Relaxed surfaces of Cu2ZnSiS4 (I-42m)

Miller indices refer to the conventional cell with roughly a = 5.3 Å, c = 10.6 Å. A slab's termination, or an adsorbate's site, needn't be the most stable one. Unless it was free, the lattice is the bulk crystal's, which may come from another functional.

A (001) slab (6 Cu, 12 S, 3 Si and 3 Zn atoms), relaxed in r2SCAN:
24
Lattice="5.2261 0 0 0 5.2261 0 0 0 29.8636" pbc="T T F"
Cu 0 2.613 8.055
S 3.87 1.036 8.354
S 1.356 4.19 8.354
Zn 2.613 2.613 9.646
Si 0 0 9.683
S 1.209 1.234 10.979
S 4.017 3.992 10.979
Cu 2.613 0 12.292
Cu 0 2.613 12.326
S 3.829 1.39 13.645
S 1.398 3.836 13.645
Zn 0 0 14.932
Si 2.613 2.613 14.932
S 1.398 1.39 16.219
S 3.829 3.836 16.219
Cu 0 2.613 17.538
Cu 2.613 0 17.571
S 4.017 1.234 18.884
S 1.209 3.992 18.884
Si 0 0 20.18
Zn 2.613 2.613 20.218
S 1.356 1.036 21.51
S 3.87 4.19 21.51
Cu 0 2.613 21.808

A (001) slab (6 Cu, 12 S, 3 Si and 3 Zn atoms), relaxed in r2SCAN with the first 8 atoms held:
24
Lattice="5.2261 0 0 0 5.2261 0 0 0 28.5301" pbc="T T F"
Cu 2.613 0 12.311
Cu 0 2.613 12.311
S 3.832 1.394 13.645
S 1.394 3.832 13.645
Zn 0 0 14.932
Si 2.613 2.613 14.932
S 1.394 1.394 16.219
S 3.832 3.832 16.219
Cu 2.613 0 7.276
Cu 0 2.613 7.276
S 4.011 1.216 8.323
S 1.216 4.011 8.323
Zn 2.613 2.613 9.649
Si 0 0 9.73
S 1.241 1.241 10.953
S 3.985 3.985 10.953
Cu 2.613 0 17.635
Cu 0 2.613 17.635
S 3.999 1.227 18.894
S 1.227 3.999 18.894
Si 0 0 20.261
Zn 2.613 2.613 20.332
S 1.197 1.197 21.485
S 4.029 4.029 21.485

A (105) slab (12 Cu, 24 S, 6 Si and 6 Zn atoms), relaxed in r2SCAN with the first 20 atoms held:
48
Lattice="5.2261 0 0 -2.6131 14.0774 0 0 0 27.0416" pbc="T T F"
S 1.219 1.299 11.151
Si 2.613 11.178 11.448
S 3.832 6.98 11.745
Cu 2.613 2.927 11.934
S 1.394 12.789 12.189
Zn 0 8.753 12.421
S 1.394 4.717 12.653
Cu 0 0.502 12.907
S -1.394 10.526 13.096
Si 2.613 6.328 13.394
S 3.832 2.13 13.691
Cu 0 12.154 13.88
S 1.394 7.939 14.134
Zn 0 3.903 14.367
S -1.219 13.944 14.599
Cu 2.613 9.729 14.853
S 3.832 5.676 15.042
Si 2.613 1.478 15.339
S 1.219 11.357 15.637
Cu 0 7.304 15.826
S 0.92 2.717 7.784
Cu 2.528 1.37 7.987
S 4.093 0.191 8.769
S 1.106 6.223 8.831
Zn 2.188 4.317 9.006
Si -0.079 1.92 9.509
S -1.608 11.933 9.692
Cu -0.045 10.539 9.857
S 4.018 3.599 10.272
Cu 2.249 7.311 10.272
Zn -0.035 13.568 10.449
S 1.527 9.442 10.716
Cu 0.219 5.456 10.78
S 1.478 3.165 16.07
Zn 2.595 13.186 16.337
S -1.257 9.098 16.54
S 3.753 0.811 17.012
Cu 2.879 4.836 16.99
Cu -0.282 2.672 17.287
Si -0.042 10.728 17.28
S 1.241 6.437 17.532
S -1.083 12.47 18.008
Zn 2.489 8.372 18.307
Si -0.528 5.991 18.6
S 4.058 4.035 18.767
Cu 2.558 11.315 18.791
S 0.95 9.965 19.044
S -1.34 7.374 19.86

A (102) slab (12 Cu, 24 S, 6 Si and 6 Zn atoms), relaxed in r2SCAN:
48
Lattice="5.2261 0 0 0 14.8031 0 0 0 23.5482" pbc="T T F"
S 3.888 1.948 6.757
S 4.141 9.236 6.83
S 3.932 5.743 7.145
S 3.806 12.962 7.185
Zn 4.909 0.186 7.583
Cu 4.772 3.734 7.634
Cu 4.974 11.115 7.649
Si 4.768 7.537 7.831
Cu 2.884 1.861 8.767
Cu 2.961 9.213 8.78
S 1.35 7.496 8.916
Zn 2.605 5.415 9.043
S 1.526 11.124 8.96
Si 2.667 12.969 8.963
S 1.493 14.771 9.043
S 1.235 3.585 9.122
Cu 0.065 0.028 10.831
S 4.015 1.937 10.807
Cu 0.033 7.402 10.765
Zn 0.067 11.148 10.825
S 3.881 13.019 10.763
Si 0.026 3.682 10.89
S 4.04 5.475 10.935
S 3.89 9.239 10.895
S 1.427 7.505 12.614
Zn 2.68 1.831 12.723
S 1.277 3.741 12.653
Si 2.639 9.297 12.658
S 1.402 11.042 12.742
Cu 2.678 12.952 12.717
Cu 2.646 5.577 12.784
S 1.268 14.764 12.785
S 3.848 9.394 14.427
Zn 5.218 7.564 14.505
S 4.107 13.011 14.506
Si 0.054 0.01 14.585
S 4.139 1.855 14.588
S 3.963 5.483 14.632
Cu 0.348 3.766 14.769
Cu 0.271 11.118 14.782
Si 2.155 5.442 15.717
Cu 2.361 1.864 15.899
Cu 2.159 9.246 15.914
Zn 2.296 12.793 15.965
S 1.193 0.017 16.363
S 1.319 7.236 16.404
S 1.528 3.743 16.719
S 1.275 11.031 16.791

A (103) slab (8 Cu, 16 S, 4 Si and 4 Zn atoms), relaxed in r2SCAN with the first 12 atoms held:
32
Lattice="5.2261 0 0 -2.6131 9.4299 0 0 0 25.425" pbc="T T F"
S 1.394 5.383 10.759
Cu 2.613 7.283 11.093
S 1.219 9.037 11.524
Zn 0 1.482 11.819
S 3.832 3.356 12.115
Cu 0 5.11 12.546
S -1.219 7.01 12.879
Si 0 8.739 13.272
S 1.394 1.038 13.664
Cu 2.613 2.938 13.998
S 1.219 4.693 14.429
Zn 2.613 6.567 14.724
S 1.321 6.374 7.153
S 4.064 0.439 7.549
Si 2.124 7.994 8.089
S 3.73 3.962 8.552
Cu -0.282 2.092 8.707
Zn -0.065 5.732 8.886
S -1.35 7.78 9.249
Cu 2.873 0.043 9.449
S 1.479 1.878 10.003
Si 2.635 3.678 10.345
S 1.298 8.494 14.977
Cu 0.272 0.732 15.669
S 4.032 2.624 15.768
Si -0.038 4.398 16.172
S -1.114 6.253 16.532
Cu -0.294 8.416 16.485
Zn 2.223 2.172 17.172
Cu 2.528 5.339 17.587
S 1.167 0.324 17.709
S 0.958 3.998 18.027
